Relaxed structures from a DFT study of these cases:
- the reaction [C2H3O2]* + Hf(NMe2)4 → NMe2* + [C2H3O2]Hf(NMe2)3* (Hf(NMe2)4 = tetrakis(dimethylamido)hafnium) at a full inhibitor layer of acetic acid (bound by AcOH + OH* → C2H3O2* + H2O; 5.4 per nm²), less one molecule per cell, on amorphous Al2O3 with 7.2 OH per nm²
- tetrakis(dimethylamido)hafnium adsorbed on a full inhibitor layer of acetic acid (bound by AcOH + OH* → C2H3O2* + H2O; 5.4 per nm²), less one molecule per cell, on amorphous Al2O3 with 7.2 OH per nm²
- the reaction O-H* + Hf(NMe2)4 → O-Hf(NMe2)3* + HNMe2 (Hf(NMe2)4 = tetrakis(dimethylamido)hafnium) at a full inhibitor layer of acetic acid (bound by AcOH + OH* → C2H3O2* + H2O; 5.4 per nm²), less one molecule per cell, on amorphous Al2O3 with 7.2 OH per nm²
- the reaction O-H* + Hf(NMe2)4 → O-Hf(NMe2)3* + HNMe2 (Hf(NMe2)4 = tetrakis(dimethylamido)hafnium) at a full inhibitor layer of acetic acid (bound by AcOH + OH* → C2H3O2* + H2O; 5.4 per nm²) on amorphous Al2O3 with 7.2 OH per nm²
- tetrakis(dimethylamido)hafnium adsorbed on a full inhibitor layer of acetic acid (bound by AcOH + OH* → C2H3O2* + H2O; 5.4 per nm²) on amorphous Al2O3 with 7.2 OH per nm²

They can include metastable forms and reference structures, such as a clean host or a free molecule. Learned potentials proposed many of the starting structures, and made any amorphous part.

A slab (Al36C10H24O66), relaxed in r2SCAN+rVV10 with the first 52 atoms held:
136
Lattice="10.3634 0 0 -0.0736 10.699 0 0 0 27.5" pbc="T T F"
H 0.559 4.656 6
H 9.607 0.713 6.199
H 5.632 10.403 6.731
O 0.467 5.129 6.829
O 9.748 10.666 6.761
H 9.216 6.821 7.071
O 5.081 10.394 7.52
H 5.85 3.325 7.611
H 1.074 0.032 7.696
O 8.667 6.339 7.703
O 9.895 2.857 7.856
O 7.309 9.059 7.923
O 7.394 1.112 8.008
O 5.21 2.731 8.013
O 2.407 3.369 8.13
Al 9.449 4.684 8.081
Al 1.776 5.05 8.104
O 2.843 6.349 8.106
Al 8.641 10.293 8.097
O 1.708 0.529 8.281
Al 1.059 2.227 8.485
Al 5.694 1.061 8.626
O 7.882 4.029 8.639
O 9.609 8.793 8.656
Al 8.473 2.212 8.85
Al 5.698 9.097 8.78
Al 8.071 7.672 8.858
O 3.776 9.044 9.201
Al 3.864 3.176 9.336
O 0.419 4.942 9.326
O 9.387 0.712 9.424
Al 3.141 7.388 9.432
O 4.031 1.361 9.509
O 6.329 7.542 9.528
Al 2.936 10.63 9.5
O 5.972 10.427 9.972
Al 6.879 4.149 10.114
O 0.801 2.328 10.245
O 5.134 4.168 10.174
Al 10.305 8.272 10.16
O 1.593 7.613 10.329
O 9.011 7.104 10.36
O 7.605 2.534 10.503
O 2.728 4.054 10.619
Al 0.226 0.58 10.739
O 4.096 6.629 10.674
Al 0.954 4.024 10.781
O 1.936 10.629 10.955
O 7.274 5.504 11.122
Al 5.875 6.843 11.183
O 9.971 9.604 11.252
Al 4.009 4.947 11.604
Al 5.883 10.171 11.631
Al 8.891 5.908 11.676
O 10.035 4.521 11.909
Al 8.047 1.871 12.09
Al 2.001 7.316 12.104
O 6.4 8.509 12.122
O 9.722 1.27 12.232
O 2.437 5.661 12.549
O 4.426 10.628 12.522
O 6.861 0.656 12.559
O 5.274 5.943 12.626
O 0.324 7.475 12.742
Al 2.584 10.433 12.694
O 4.464 3.625 12.845
Al 10.07 9.127 12.923
O 2.887 8.573 13.029
O 7.707 3.216 13.189
O 2.344 1.455 13.35
O 8.592 5.908 13.429
O 0.885 10.232 13.541
Al 0.441 1.243 13.699
Al 6.053 3.485 13.735
Al 9.481 4.29 13.769
Al 6.944 8.61 13.846
Al 3.538 2.567 13.949
O 8.722 8.567 13.948
Al 5.521 0.401 14.007
O 0.152 2.898 14.213
Al 2.135 5.418 14.272
Al 5.112 6.16 14.334
Al 9.698 6.945 14.434
O 5.209 2.047 14.517
O 0.439 5.513 14.613
O 5.533 7.843 14.606
Al 3.682 8.367 14.676
O 3.434 6.503 14.841
O 6.798 10.163 14.754
O 2.724 3.85 14.898
O 6.119 4.829 14.942
O 4.125 10.145 14.948
O 9.568 0.87 15.253
O 0.507 8.032 15.429
H 2.074 3.458 15.538
O 8.746 3.978 15.528
H 3.68 10.622 15.672
Al 8.126 10.625 15.803
Al 9.796 2.581 15.881
O 8.443 6.662 15.885
Al 7.544 5.122 15.993
O 2.531 8.574 16.129
O 2.924 1.425 16.24
H 8.224 7.493 16.347
C 1.368 8.118 16.337
O 1.118 2.637 16.653
C 1.917 1.633 16.921
O 8.334 9.189 16.88
O 7.336 1.022 16.969
O 5.568 6.452 17.223
O 8.999 2.368 17.58
O 6.978 4.797 17.669
H 0.262 6.924 17.711
C 1.03 7.695 17.733
C 7.9 1.808 17.807
H 0.551 0.394 17.986
C 5.947 5.549 17.965
C 1.565 0.785 18.097
H 1.926 7.346 18.24
C 8.482 9.249 18.195
H 2.209 10.676 18.216
H 0.642 8.56 18.278
H 8.361 7.127 18.526
H 6.876 8.011 18.801
O 8.987 10.201 18.763
H 6.135 2.145 18.925
C 7.958 8.054 18.937
H 1.539 1.408 18.993
C 7.203 2.038 19.102
H 4.599 4.366 19.081
C 5.256 5.221 19.256
H 7.604 2.914 19.6
H 4.651 6.062 19.586
H 7.361 1.149 19.716
H 5.974 4.933 20.022
H 8.206 8.133 19.992
